Relaxed point defects in InLu3N4 (P2/c)

Each is one defect in a periodic cell, named by the atoms that it adds and removes. Nearby atoms may have rearranged, and its site needn't be the most stable one. Unless it was free, the lattice is the bulk crystal's, which may come from another functional.

Lu in place of one N atom (In8Lu25N31, charge +5, atomic moments summing to 0.5 μB), loosely relaxed in r2SCAN:
64
Lattice="-3.8432 6.6849 -5.4678 -3.8432 -6.6849 -5.4678 -11.535 0 0.0041" pbc="T T T"
In -13.865 0.884 -9.562
Lu -11.04 -0.813 -9.535
Lu -16.353 -0.909 -9.288
In -8.48 1.298 -9.278
N -7.103 -0.773 -8.418
N -15.793 -2.592 -8.153
N -10.089 -2.543 -8.201
N -12.953 -0.826 -8.193
N -15.832 0.889 -8.176
N -12.985 2.589 -8.182
N -7.186 2.61 -8.163
N -10.191 0.881 -8.127
Lu -14.898 -4.114 -6.874
Lu -6.254 0.851 -6.869
Lu -9.106 -4.26 -6.816
Lu -12.003 -2.51 -6.848
Lu -6.258 -2.511 -6.818
In -9.184 -0.849 -6.817
Lu -12.031 0.86 -6.835
Lu -14.889 2.521 -6.836
Lu -9.169 2.597 -6.772
Lu -12.025 4.231 -6.827
Lu -6.237 4.206 -6.82
In -14.829 -0.815 -6.748
N -8.112 -5.844 -5.458
N -11.073 -4.175 -5.513
N -5.273 -4.116 -5.491
N -8.153 -2.526 -5.49
N -5.305 -0.827 -5.502
N -8.143 0.842 -5.541
N -13.929 0.883 -5.463
N -5.303 2.524 -5.495
N -11.068 2.597 -5.482
N -11.049 5.876 -5.462
N -13.926 -2.55 -5.443
N -11.082 -0.816 -5.448
N -13.937 4.232 -5.414
N -8.143 4.162 -5.428
N -5.267 5.828 -5.435
Lu -14.787 6.143 -5.066
Lu -10.052 -2.562 -4.252
Lu -13.075 -0.806 -4.213
Lu -7.19 -0.82 -4.154
In -10.042 0.948 -4.238
Lu -12.94 -4.117 -4.076
Lu -7.285 -4.123 -4.077
Lu -4.337 -2.4 -4.086
In -4.335 0.825 -4.104
Lu -12.971 2.504 -4.114
Lu -7.215 2.477 -4.129
Lu -9.976 4.171 -4.106
Lu -4.439 3.928 -3.984
N -12.056 -2.588 -2.85
N -6.25 -2.512 -2.763
N -9.047 -0.809 -2.812
N -12.041 0.889 -2.767
N -3.329 -0.813 -2.732
N -6.272 0.838 -2.745
N -9.123 2.516 -2.707
N -3.34 2.523 -2.681
In -11.052 -0.889 -2.175
In -5.261 -0.847 -1.364
Lu -8.042 0.828 -1.448
Lu -2.385 0.822 -1.345

Lu in place of one N atom (In8Lu25N31, charge -1, atomic moments summing to 0.6 μB), loosely relaxed in r2SCAN:
64
Lattice="-3.8432 6.6849 -5.4678 -3.8432 -6.6849 -5.4678 -11.535 0 0.0041" pbc="T T T"
In -13.876 0.894 -9.555
Lu -11.019 -0.824 -9.533
In -8.307 1.444 -9.42
Lu -16.386 -0.872 -9.348
N -15.777 -2.574 -8.166
N -10.136 -2.577 -8.177
N -7.083 -0.928 -8.22
N -12.962 -0.833 -8.189
N -15.833 0.9 -8.186
N -10.119 0.93 -8.173
N -12.977 2.577 -8.186
N -7.214 2.741 -8.072
In -9.101 -0.848 -6.899
Lu -6.269 0.831 -6.901
Lu -12.018 0.855 -6.863
Lu -9.146 -4.264 -6.79
Lu -14.918 -4.219 -6.818
Lu -12.031 -2.545 -6.823
Lu -6.264 -2.519 -6.845
In -14.827 -0.83 -6.768
Lu -14.881 2.569 -6.822
Lu -9.13 2.624 -6.813
Lu -12.05 4.223 -6.824
Lu -6.205 4.223 -6.805
N -11.055 -4.189 -5.491
N -5.381 -3.972 -5.472
N -8.163 -2.512 -5.523
N -11.064 -0.816 -5.538
N -5.257 -0.779 -5.514
N -13.917 0.874 -5.509
N -8.124 0.859 -5.547
N -5.294 2.485 -5.495
N -11.069 2.576 -5.512
N -11.019 5.853 -5.489
N -8.123 -5.844 -5.435
N -13.95 -2.526 -5.439
N -13.911 4.117 -5.374
N -8.162 4.185 -5.415
N -5.421 5.716 -5.387
Lu -14.968 5.981 -4.938
In -10.044 0.928 -4.313
Lu -10.06 -2.502 -4.215
Lu -12.995 -0.791 -4.171
Lu -7.163 -0.813 -4.157
Lu -12.974 -4.137 -4.084
Lu -7.248 -4.104 -4.111
Lu -4.327 -2.344 -4.096
In -4.306 0.816 -4.107
Lu -12.974 2.523 -4.1
Lu -7.244 2.47 -4.111
Lu -10.008 4.146 -4.082
Lu -4.478 3.822 -3.934
N -8.972 -0.88 -2.968
N -12.131 0.909 -2.897
N -11.998 -2.494 -2.845
N -6.255 -2.474 -2.755
N -3.319 -0.788 -2.72
N -6.27 0.833 -2.739
N -3.35 2.446 -2.664
N -9.136 2.488 -2.739
In -10.904 -0.681 -2.054
Lu -8.163 0.799 -1.41
In -5.269 -0.835 -1.346
Lu -2.357 0.796 -1.318

In in place of one N atom (In9Lu24N31, charge +2), loosely relaxed in r2SCAN:
64
Lattice="-3.8432 6.6849 -5.4678 -3.8432 -6.6849 -5.4678 -11.535 0 0.0041" pbc="T T T"
Lu -11.036 -0.804 -9.553
In -13.924 0.849 -9.587
Lu -16.631 -0.96 -9.432
In -8.436 1.259 -9.15
N -7.105 -0.844 -8.254
N -15.842 -2.544 -8.221
N -10.082 -2.527 -8.228
N -12.961 -0.841 -8.186
N -15.887 0.822 -8.235
N -12.992 2.534 -8.198
N -10.195 0.875 -8.113
N -7.207 2.655 -8.05
Lu -9.09 -4.221 -6.895
Lu -14.934 -3.989 -6.929
Lu -12.001 -2.523 -6.845
Lu -6.286 -2.501 -6.825
In -9.143 -0.871 -6.823
In -14.867 -0.819 -6.787
Lu -12.013 0.816 -6.826
Lu -6.247 0.832 -6.84
Lu -14.881 2.41 -6.821
Lu -11.978 4.14 -6.837
Lu -6.227 4.215 -6.809
Lu -9.144 2.583 -6.709
In -14.751 -6.357 -5.459
N -8.157 -5.845 -5.47
N -11.11 -4.212 -5.524
N -5.372 -4.044 -5.475
N -8.174 -2.552 -5.512
N -11.08 -0.854 -5.46
N -5.282 -0.812 -5.483
N -13.911 0.806 -5.461
N -8.143 0.839 -5.495
N -11.048 2.546 -5.456
N -5.28 2.538 -5.495
N -13.889 4.007 -5.478
N -11.084 5.837 -5.472
N -13.932 -2.555 -5.435
N -8.15 4.179 -5.396
N -5.326 5.867 -5.43
Lu -10.04 -2.579 -4.255
Lu -12.975 -4.139 -4.06
Lu -7.26 -4.145 -4.116
Lu -4.338 -2.413 -4.087
Lu -12.976 -0.813 -4.109
Lu -7.182 -0.822 -4.145
In -10.082 0.867 -4.115
In -4.306 0.877 -4.096
Lu -12.986 2.468 -4.123
Lu -7.152 2.521 -4.113
Lu -10.021 4.208 -4.114
Lu -4.283 4.236 -4.126
N -9.01 -0.932 -2.89
N -12.052 -2.622 -2.83
N -6.231 -2.54 -2.751
N -3.33 -0.805 -2.728
N -6.287 0.834 -2.748
N -12.018 0.85 -2.707
N -9.143 2.515 -2.688
N -3.35 2.536 -2.717
In -10.844 -1.271 -1.826
Lu -8.083 0.789 -1.457
In -5.253 -0.838 -1.368
Lu -2.352 0.839 -1.344

In in place of one N atom (In9Lu24N31, charge +4), loosely relaxed in r2SCAN:
64
Lattice="-3.8432 6.6849 -5.4678 -3.8432 -6.6849 -5.4678 -11.535 0 0.0041" pbc="T T T"
Lu -11.036 -0.798 -9.555
In -13.909 0.865 -9.595
Lu -16.766 -0.848 -9.537
In -8.271 0.86 -8.878
N -15.884 -2.418 -8.312
N -10.056 -2.511 -8.223
N -7.14 -0.855 -8.155
N -12.945 -0.811 -8.204
N -15.889 0.851 -8.232
N -12.952 2.539 -8.184
N -10.191 0.857 -8.104
N -7.169 2.56 -8.125
Lu -14.849 -3.745 -7.059
Lu -9.104 -4.197 -6.868
Lu -11.959 -2.479 -6.851
Lu -11.942 4.164 -6.852
Lu -6.264 -2.488 -6.84
In -14.86 -0.746 -6.82
Lu -11.995 0.83 -6.809
Lu -6.176 0.838 -6.755
Lu -14.867 2.395 -6.842
Lu -6.232 4.196 -6.827
In -9.157 -0.922 -6.695
Lu -9.139 2.565 -6.714
In -15.223 -5.999 -5.791
N -8.132 -5.839 -5.483
N -11.073 -4.176 -5.519
N -5.156 -4.2 -5.536
N -13.887 -2.505 -5.453
N -5.267 -0.848 -5.464
N -8.133 0.837 -5.476
N -5.26 2.549 -5.484
N -11.043 2.566 -5.457
N -13.897 4.128 -5.469
N -11.11 5.892 -5.485
N -5.28 5.878 -5.472
N -8.115 -2.575 -5.442
N -11.055 -0.843 -5.421
N -13.887 0.847 -5.433
N -8.135 4.187 -5.437
Lu -10.022 -2.586 -4.201
Lu -10.032 4.304 -4.182
Lu -7.179 -4.191 -4.094
Lu -12.942 -4.131 -4.084
Lu -4.298 -2.496 -4.103
Lu -12.953 -0.815 -4.11
Lu -7.161 -0.837 -4.116
In -10.064 0.885 -4.078
In -4.31 0.863 -4.098
Lu -12.971 2.519 -4.139
Lu -7.173 2.533 -4.107
Lu -4.31 4.211 -4.118
N -12.035 -2.637 -2.825
N -6.211 -2.545 -2.763
N -9.048 -0.863 -2.788
N -3.317 -0.84 -2.75
N -6.271 0.845 -2.736
N -9.106 2.581 -2.723
N -3.34 2.553 -2.721
N -11.927 0.84 -2.609
In -10.85 -1.346 -1.695
Lu -8.072 0.844 -1.469
In -5.257 -0.842 -1.397
Lu -2.5 0.844 -1.429

In in place of one N atom (In9Lu24N31, charge -2), relaxed in r2SCAN:
64
Lattice="-3.8432 6.6849 -5.4678 -3.8432 -6.6849 -5.4678 -11.535 0 0.0041" pbc="T T T"
Lu -11.088 -0.839 -9.568
In -13.923 0.867 -9.584
In -8.389 0.993 -9.393
Lu -16.518 -0.932 -9.349
N -15.838 -2.618 -8.229
N -10.102 -2.527 -8.22
N -12.987 -0.853 -8.178
N -15.85 0.825 -8.156
N -10.169 0.848 -8.157
N -12.983 2.53 -8.187
N -7.18 -0.897 -8.054
N -7.238 2.598 -8.086
Lu -9.091 -4.18 -6.881
Lu -14.96 -4.055 -6.902
Lu -12.007 -2.53 -6.841
Lu -6.284 -2.531 -6.835
In -9.126 -0.881 -6.815
In -14.858 -0.825 -6.76
Lu -12.019 0.837 -6.838
Lu -6.266 0.819 -6.848
Lu -14.881 2.483 -6.791
Lu -9.142 2.521 -6.803
Lu -12.054 4.201 -6.814
Lu -6.283 4.173 -6.805
N -8.166 -5.839 -5.465
N -11.026 -4.153 -5.506
N -5.412 -4.059 -5.477
N -8.178 -2.55 -5.466
N -13.956 -2.533 -5.453
N -11.083 -0.848 -5.484
N -5.27 -0.826 -5.467
N -13.928 0.819 -5.502
N -8.148 0.844 -5.473
N -11.057 2.527 -5.492
N -5.279 2.535 -5.504
N -13.895 3.992 -5.457
N -5.558 5.743 -5.465
N -10.984 5.82 -5.467
In -14.141 -6.123 -5.434
N -8.188 4.124 -5.43
Lu -10.051 -2.507 -4.159
Lu -4.251 4.352 -4.168
Lu -7.246 -4.153 -4.115
Lu -4.349 -2.487 -4.094
Lu -13.011 -0.797 -4.135
Lu -7.182 -0.827 -4.136
In -10.087 0.855 -4.107
In -4.312 0.892 -4.102
Lu -12.995 2.481 -4.11
Lu -7.156 2.522 -4.114
Lu -10.028 4.134 -4.122
Lu -12.939 -4.102 -4.046
N -9.02 -0.906 -2.87
N -12.134 0.84 -2.86
N -12.019 -2.559 -2.807
N -6.249 -2.534 -2.756
N -6.225 0.845 -2.767
N -3.351 -0.828 -2.749
N -9.102 2.532 -2.749
N -3.357 2.533 -2.723
In -11.124 -0.994 -1.687
In -5.255 -0.859 -1.37
Lu -8.05 0.826 -1.448
Lu -2.357 0.799 -1.338

In in place of one N atom (In9Lu24N31, charge +3, atomic moments summing to 0.8 μB), loosely relaxed in r2SCAN:
64
Lattice="-3.8432 6.6849 -5.4678 -3.8432 -6.6849 -5.4678 -11.535 0 0.0041" pbc="T T T"
Lu -11.029 -0.794 -9.556
In -13.914 0.862 -9.596
Lu -16.754 -0.864 -9.518
In -8.248 0.924 -8.863
N -15.876 -2.435 -8.295
N -10.069 -2.515 -8.222
N -12.951 -0.814 -8.198
N -15.894 0.85 -8.232
N -12.956 2.536 -8.19
N -7.146 -0.853 -8.137
N -10.179 0.869 -8.107
N -7.167 2.607 -8.063
Lu -14.902 -3.826 -7.039
Lu -9.096 -4.208 -6.876
Lu -11.936 4.153 -6.855
Lu -11.982 -2.496 -6.848
Lu -6.272 -2.484 -6.833
In -14.863 -0.769 -6.816
Lu -11.991 0.828 -6.82
Lu -14.865 2.407 -6.838
Lu -6.221 4.22 -6.819
In -9.155 -0.922 -6.713
Lu -6.172 0.845 -6.745
Lu -9.132 2.586 -6.705
In -15.1 -6.104 -5.683
N -5.222 -4.134 -5.569
N -8.138 -5.838 -5.482
N -11.089 -4.19 -5.521
N -8.127 -2.578 -5.458
N -13.902 -2.529 -5.454
N -5.258 -0.835 -5.46
N -13.89 0.839 -5.456
N -8.133 0.843 -5.478
N -11.043 2.571 -5.465
N -5.257 2.552 -5.477
N -13.898 4.107 -5.475
N -11.114 5.881 -5.484
N -5.315 5.875 -5.462
N -11.058 -0.848 -5.438
N -8.14 4.197 -5.418
Lu -10.019 -2.592 -4.218
Lu -10.036 4.293 -4.163
Lu -7.17 -4.187 -4.109
Lu -12.955 -4.131 -4.07
Lu -4.297 -2.495 -4.105
Lu -12.955 -0.802 -4.11
Lu -7.156 -0.834 -4.122
In -10.078 0.888 -4.093
In -4.296 0.867 -4.09
Lu -12.979 2.509 -4.143
Lu -7.17 2.535 -4.102
Lu -4.309 4.225 -4.118
N -12.03 -2.619 -2.826
N -6.207 -2.544 -2.763
N -9.015 -0.893 -2.847
N -3.318 -0.827 -2.749
N -6.278 0.843 -2.738
N -12.001 0.894 -2.703
N -9.121 2.565 -2.72
N -3.352 2.557 -2.728
In -10.803 -1.327 -1.739
Lu -8.089 0.826 -1.471
In -5.243 -0.832 -1.394
Lu -2.425 0.863 -1.41

In in place of one N atom (In9Lu24N31, charge +1, atomic moments summing to 0.7 μB), loosely relaxed in r2SCAN:
64
Lattice="-3.8432 6.6849 -5.4678 -3.8432 -6.6849 -5.4678 -11.535 0 0.0041" pbc="T T T"
Lu -11.076 -0.825 -9.559
In -13.93 0.858 -9.589
Lu -16.725 -0.922 -9.484
In -8.359 0.928 -9.204
N -15.897 -2.481 -8.288
N -10.095 -2.535 -8.216
N -7.183 -0.866 -8.155
N -12.993 -0.839 -8.185
N -15.91 0.827 -8.242
N -12.982 2.521 -8.189
N -10.18 0.849 -8.133
N -7.224 2.585 -8.082
Lu -14.942 -3.835 -6.997
Lu -9.08 -4.214 -6.878
Lu -11.981 4.144 -6.852
Lu -11.989 -2.514 -6.841
Lu -6.31 -2.499 -6.829
In -9.153 -0.894 -6.773
In -14.88 -0.779 -6.793
Lu -12.003 0.818 -6.824
Lu -6.253 0.832 -6.823
Lu -14.884 2.396 -6.813
Lu -9.139 2.524 -6.769
Lu -6.27 4.195 -6.81
In -14.419 -6.021 -5.631
N -8.163 -5.848 -5.464
N -11.074 -4.185 -5.516
N -5.348 -4.057 -5.508
N -8.169 -2.565 -5.478
N -5.277 -0.829 -5.478
N -13.905 0.807 -5.459
N -8.148 0.832 -5.47
N -11.054 2.533 -5.472
N -5.285 2.53 -5.496
N -13.907 3.963 -5.469
N -11.105 5.851 -5.479
N -13.925 -2.505 -5.44
N -11.08 -0.848 -5.447
N -8.183 4.154 -5.423
N -5.464 5.785 -5.431
Lu -10.035 -2.545 -4.185
Lu -10.043 4.225 -4.166
Lu -7.218 -4.175 -4.116
Lu -4.331 -2.493 -4.096
Lu -12.969 -0.807 -4.088
Lu -7.176 -0.838 -4.131
In -10.083 0.862 -4.065
In -4.302 0.862 -4.086
Lu -13 2.478 -4.127
Lu -7.175 2.517 -4.116
Lu -4.32 4.25 -4.139
Lu -12.938 -4.095 -4.042
N -9.024 -0.938 -2.86
N -12.035 -2.59 -2.796
N -6.232 -2.545 -2.754
N -6.25 0.835 -2.767
N -3.325 -0.821 -2.738
N -11.994 0.914 -2.677
N -3.356 2.529 -2.718
N -9.13 2.561 -2.725
In -10.909 -1.295 -1.612
Lu -8.026 0.812 -1.472
In -5.231 -0.846 -1.386
Lu -2.305 0.831 -1.316

In in place of one N atom (In9Lu24N31, charge -1, atomic moments summing to 0.7 μB), loosely relaxed in r2SCAN:
64
Lattice="-3.8432 6.6849 -5.4678 -3.8432 -6.6849 -5.4678 -11.535 0 0.0041" pbc="T T T"
Lu -11.09 -0.838 -9.572
In -13.93 0.862 -9.582
Lu -16.619 -0.949 -9.386
In -8.4 0.966 -9.359
N -15.85 -2.566 -8.241
N -10.099 -2.533 -8.219
N -12.993 -0.85 -8.181
N -15.868 0.829 -8.183
N -12.985 2.529 -8.186
N -7.169 -0.906 -8.084
N -10.178 0.844 -8.15
N -7.236 2.593 -8.085
Lu -9.082 -4.183 -6.878
Lu -14.938 -3.995 -6.95
Lu -11.995 -2.522 -6.841
Lu -6.286 -2.528 -6.821
In -9.124 -0.887 -6.81
In -14.865 -0.812 -6.771
Lu -12.018 0.829 -6.832
Lu -6.269 0.821 -6.847
Lu -14.88 2.466 -6.787
Lu -9.14 2.519 -6.798
Lu -12.035 4.177 -6.833
Lu -6.283 4.177 -6.808
In -14.164 -6.046 -5.46
N -8.176 -5.844 -5.466
N -11.022 -4.148 -5.507
N -5.395 -4.069 -5.486
N -8.169 -2.551 -5.462
N -11.078 -0.848 -5.477
N -5.266 -0.829 -5.47
N -13.926 0.819 -5.487
N -8.149 0.837 -5.474
N -11.059 2.53 -5.491
N -5.281 2.533 -5.503
N -5.557 5.739 -5.46
N -11.038 5.827 -5.473
N -13.938 -2.524 -5.449
N -13.9 4.002 -5.448
N -8.193 4.127 -5.426
Lu -10.039 -2.502 -4.16
Lu -4.287 4.318 -4.156
Lu -7.237 -4.162 -4.116
Lu -4.336 -2.501 -4.097
Lu -12.995 -0.789 -4.119
Lu -7.175 -0.834 -4.137
In -10.085 0.855 -4.098
In -4.316 0.88 -4.093
Lu -13.003 2.475 -4.114
Lu -7.162 2.519 -4.123
Lu -10.033 4.164 -4.142
Lu -12.913 -4.103 -4.04
N -9.018 -0.904 -2.86
N -12.022 -2.559 -2.803
N -6.244 -2.537 -2.757
N -6.234 0.849 -2.769
N -12.099 0.862 -2.827
N -3.346 -0.829 -2.749
N -9.115 2.54 -2.743
N -3.358 2.527 -2.719
In -11.082 -1.062 -1.641
Lu -8.025 0.813 -1.451
In -5.246 -0.862 -1.377
Lu -2.341 0.801 -1.333
